Relaxed structures from a DFT study of the aqueous equilibrium [Ca(H2O)8]²⁺ + C2H3O2⁻ ⇌ [Ca(C2H3O2)(H2O)6]⁺ + 2 H2O; ligand, in any protonation state: acetate

They can include metastable forms and fragments. Learned potentials proposed many of the starting structures.

A dissolved species (2 C, 1 Ca, 15 H and 8 O atoms, charge +1, singlet), relaxed in B3LYP-D4 in a continuum of water:
26
pbc="F F F"
Ca 0.442 0.052 0.159
O -1.262 0.492 -1.533
C -2.05 -0.413 -1.111
C -3.401 -0.579 -1.771
O -1.732 -1.15 -0.13
H -3.339 -0.373 -2.849
H -3.812 -1.583 -1.597
H -4.092 0.158 -1.328
O -0.973 1.111 1.873
O 1.152 -2.064 -0.879
O 0.438 -1.549 2.07
O 2.471 0.478 1.428
O 2.028 0.537 -1.678
O 0.658 2.53 -0.142
H -1.242 0.614 2.661
H 2.806 0.01 -1.914
H 0.991 3.069 0.591
H 0.958 -2.902 -0.432
H 1.216 -2.109 2.216
H 2.534 0.393 2.392
H -0.128 3.003 -0.458
H 3.12 1.158 1.187
H -0.796 2.01 2.188
H 2.312 1.461 -1.744
H 2.017 -2.195 -1.297
H -0.315 -2.159 2.099

A dissolved species (2 C, 1 Ca, 17 H and 9 O atoms, charge +1, singlet), relaxed in B3LYP-D4 in a continuum of water:
29
pbc="F F F"
Ca 0.028 0.634 -0.452
O 0.704 -2.728 0.778
C -0.12 -2.122 1.533
C -0.628 -2.831 2.77
O -0.512 -0.938 1.309
H -0.679 -3.917 2.611
H 0.089 -2.644 3.588
H -1.607 -2.442 3.08
O -1.839 1.422 1.019
O 1.451 1.143 -2.373
O -0.236 -1.589 -1.586
O 2.211 -0.565 -0.02
O -1.82 0.765 -2.075
O 1.234 1.776 1.364
O -0.267 3.053 -0.99
H -1.899 0.61 1.554
H -2.73 1.564 0.667
H 2.046 0.469 -2.735
H 1.095 1.608 -3.146
H 0.15 -2.202 -0.92
H 0.243 -1.765 -2.41
H 2.801 -0.733 -0.77
H 1.863 -1.452 0.24
H -2.343 -0.025 -2.282
H -2.454 1.498 -2.072
H 2.156 1.496 1.475
H 1.243 2.74 1.464
H 0.497 3.56 -1.304
H -0.676 3.615 -0.314

A dissolved species (2 C, 1 Ca, 13 H and 7 O atoms, charge +1, singlet), relaxed in B3LYP-D4 in a continuum of water:
23
pbc="F F F"
Ca 0.041 -0.029 -0.568
O 0.937 0.404 1.669
C -0.178 0.169 2.23
C -0.289 0.238 3.735
O -1.195 -0.153 1.54
H 0.461 0.919 4.159
H -1.3 0.541 4.042
H -0.102 -0.772 4.138
O -2.156 -0.747 -1.224
O 0.691 -2.328 -0.559
O 2.335 0.566 -0.964
O 0.213 -0.147 -2.989
O -0.595 2.247 -0.934
H -2.482 -0.921 -2.12
H -2.903 -0.915 -0.63
H 1.555 -2.658 -0.269
H 0.077 -3.07 -0.443
H 2.799 0.604 -1.814
H 2.995 0.783 -0.288
H 0.067 0.576 -3.618
H 0.501 -0.903 -3.523
H 0.006 3.001 -0.827
H -1.48 2.596 -0.743

A dissolved species (2 C, 1 Ca, 11 H and 6 O atoms, charge +1, singlet), relaxed in B3LYP-D4 in a continuum of water:
20
pbc="F F F"
Ca -0.247 -0.663 -0.069
O 1.578 0.895 0.034
C 0.791 1.872 0.241
C 1.351 3.266 0.377
O -0.467 1.686 0.306
H 2.348 3.245 0.838
H 0.673 3.912 0.951
H 1.456 3.692 -0.636
O 1.052 -2.594 -0.452
O -2.439 -1.546 -0.051
O -0.548 -0.337 -2.397
O -0.219 -1.042 2.27
H -0.805 0.498 -2.82
H -0.47 -0.394 2.947
H -2.951 -1.822 0.726
H 0.745 -3.512 -0.527
H -3.044 -1.617 -0.806
H -0.176 -1.896 2.728
H 2.013 -2.626 -0.578
H -0.641 -1.017 -3.082

A dissolved species (2 C, 1 Ca, 17 H and 9 O atoms, charge +1, singlet), relaxed in B3LYP-D4 in a continuum of water:
29
pbc="F F F"
Ca -0.073 -0.732 -0.242
O 0.424 1.496 0.594
C 0.085 2.695 0.347
C 0.609 3.774 1.274
O -0.663 3.018 -0.619
H 0.319 4.778 0.939
H 1.706 3.706 1.339
H 0.212 3.599 2.288
O -1.165 0.727 -1.838
O 0.608 -3.001 0.352
O -2.161 -2.044 -0.643
O 1.524 -0.593 1.793
O 2.112 -0.182 -1.213
O 0.095 -1.991 -2.416
O -1.649 -0.388 1.605
H -1.065 1.647 -1.448
H -2.101 0.625 -2.064
H 1.087 -3.18 1.175
H 0.067 -3.788 0.191
H -2.19 -2.354 -1.561
H -3.034 -1.659 -0.476
H 1.197 -0.882 2.659
H 1.355 0.372 1.761
H 2.633 -0.834 -1.706
H 2.758 0.317 -0.69
H 0.748 -2.703 -2.499
H 0.192 -1.469 -3.227
H -2.227 -1.09 1.941
H -1.403 0.136 2.382

A dissolved species (2 C, 1 Ca, 13 H and 7 O atoms, charge +1, singlet), relaxed in B3LYP-D4 in a continuum of water:
23
pbc="F F F"
Ca 0.026 -0.031 -0.57
O 0.912 0.436 1.659
C -0.193 0.165 2.224
C -0.3 0.229 3.731
O -1.202 -0.19 1.539
H 0.422 0.942 4.151
H -1.321 0.487 4.043
H -0.066 -0.772 4.133
O -2.168 -0.735 -1.243
O 0.666 -2.334 -0.56
O 2.321 0.549 -0.979
O 0.175 -0.156 -3.008
O -0.615 2.245 -0.94
H -2.492 -0.903 -2.14
H -2.917 -0.907 -0.652
H 1.527 -2.667 -0.264
H 0.042 -3.062 -0.407
H 2.785 0.571 -1.829
H 2.989 0.754 -0.306
H 0.287 0.643 -3.546
H 0.699 -0.837 -3.458
H -0.052 3.003 -0.716
H -1.525 2.57 -0.86

A dissolved species with 12 outer waters (2 C, 1 Ca, 41 H and 21 O atoms, charge +1, singlet), relaxed in B3LYP-D4 in a continuum of water:
65
pbc="F F F"
Ca 0.073 -0.363 0.283
O 1.159 -3.749 1.328
C 0.316 -3.221 2.122
C -0.216 -4.058 3.267
O -0.124 -2.044 1.98
H 0.529 -4.792 3.603
H -0.536 -3.425 4.106
H -1.097 -4.613 2.903
O -2.029 0.038 1.628
O 1.491 0.348 -1.637
O 0.063 -2.595 -0.953
O 2.48 -1.522 0.523
O -1.82 -0.491 -1.367
O 1.266 0.904 2.039
O -0.401 2.067 -0.234
H -2.477 -0.791 1.853
H -2.739 0.663 1.35
H 2.236 -0.262 -1.839
H 0.913 0.315 -2.438
H 0.574 -3.195 -0.37
H 0.465 -2.628 -1.85
H 2.925 -1.643 -0.34
H 2.134 -2.415 0.771
H -2.261 -1.368 -1.339
H -2.548 0.177 -1.443
H 2.015 0.417 2.456
H 1.628 1.805 1.848
H 0.449 2.514 -0.422
H -0.824 2.612 0.472
O 3.33 -1.657 -2.15
H 2.671 -2.033 -2.779
H 4.139 -1.498 -2.659
O 3.391 -0.644 2.901
H 3.263 -1.018 1.994
H 4.242 -0.182 2.872
O 2.27 3.401 1.531
H 2.341 3.34 0.551
H 3.182 3.486 1.847
O 1.071 -2.357 -3.542
H 0.618 -1.534 -3.817
H 0.903 -3.004 -4.244
O -3.711 1.445 -1.733
H -3.784 1.785 -0.813
H -3.048 2.021 -2.171
O -1.404 2.644 -2.771
H -1.033 2.503 -1.867
H -1.291 3.588 -2.955
O -2.594 -3.146 -1.072
H -1.606 -3.147 -1.039
H -2.822 -3.624 -1.884
O -0.407 0.092 -3.612
H -0.99 -0.22 -2.873
H -0.647 1.036 -3.689
O -1.589 3.452 1.829
H -1.295 2.909 2.607
H -1.404 4.378 2.045
O -0.861 1.569 3.654
H -1.439 0.95 3.158
H 0.013 1.366 3.244
O -3.756 2.085 0.95
H -3.1 2.741 1.289
H -4.57 2.23 1.455
O 2.164 2.914 -1.157
H 2.044 1.976 -1.453
H 2.069 3.467 -1.947

A dissolved species with 12 outer waters (2 C, 1 Ca, 39 H and 20 O atoms, charge +1, singlet), relaxed in B3LYP-D4 in a continuum of water:
62
pbc="F F F"
Ca 0.113 0.094 -0.752
O -1.572 0.836 -2.416
C -2.349 -0.16 -2.243
C -3.664 -0.209 -2.981
O -2.021 -1.082 -1.445
H -4.324 0.577 -2.578
H -3.506 0.012 -4.047
H -4.152 -1.185 -2.865
O -1.48 0.968 0.882
O 0.857 -1.883 -1.999
O -0.064 -1.718 0.998
O 2.176 0.363 0.61
O 1.752 0.769 -2.513
O 0.651 2.564 -0.7
H -1.379 0.623 1.793
H 2.545 0.195 -2.58
H 0.846 2.895 0.204
H 0.66 -2.798 -1.69
H 0.699 -2.338 1.086
H 2.009 0.583 1.564
H -0.006 3.207 -1.048
H 2.669 1.125 0.267
H -1.63 1.937 0.984
H 2.055 1.635 -2.198
H 1.798 -1.885 -2.267
H -0.821 -2.301 0.769
O -0.705 -0.325 3.23
H -0.476 -0.995 2.54
H -1.173 -0.794 3.959
O -2.104 -3.322 -0.034
H -2.932 -3.62 0.369
H -2.328 -2.566 -0.63
O 0.942 3.477 1.935
H 1.54 4.187 2.212
H 1.192 2.684 2.469
O -1.765 3.71 1.226
H -0.844 3.756 1.564
H -1.694 4.02 0.297
O 0.3 -4.419 -0.983
H 0.907 -4.265 -0.228
H -0.588 -4.189 -0.636
O -2.044 -1.527 5.328
H -2.934 -1.82 5.077
H -1.618 -2.326 5.679
O 1.543 1.093 3.138
H 0.723 0.564 3.335
H 2.147 0.962 3.883
O 3.861 -1.738 0.212
H 3.309 -0.946 0.441
H 4.701 -1.622 0.682
O -2.412 3.095 -3.549
H -1.932 3.227 -4.379
H -2.112 2.206 -3.208
O -1.304 4.407 -1.459
H -1.737 4.024 -2.268
H -1.015 5.298 -1.705
O 3.561 -1.332 -2.477
H 3.857 -1.529 -1.556
H 4.232 -1.699 -3.071
O 2.007 -3.543 1.068
H 2.781 -2.988 0.802
H 2.252 -3.969 1.903
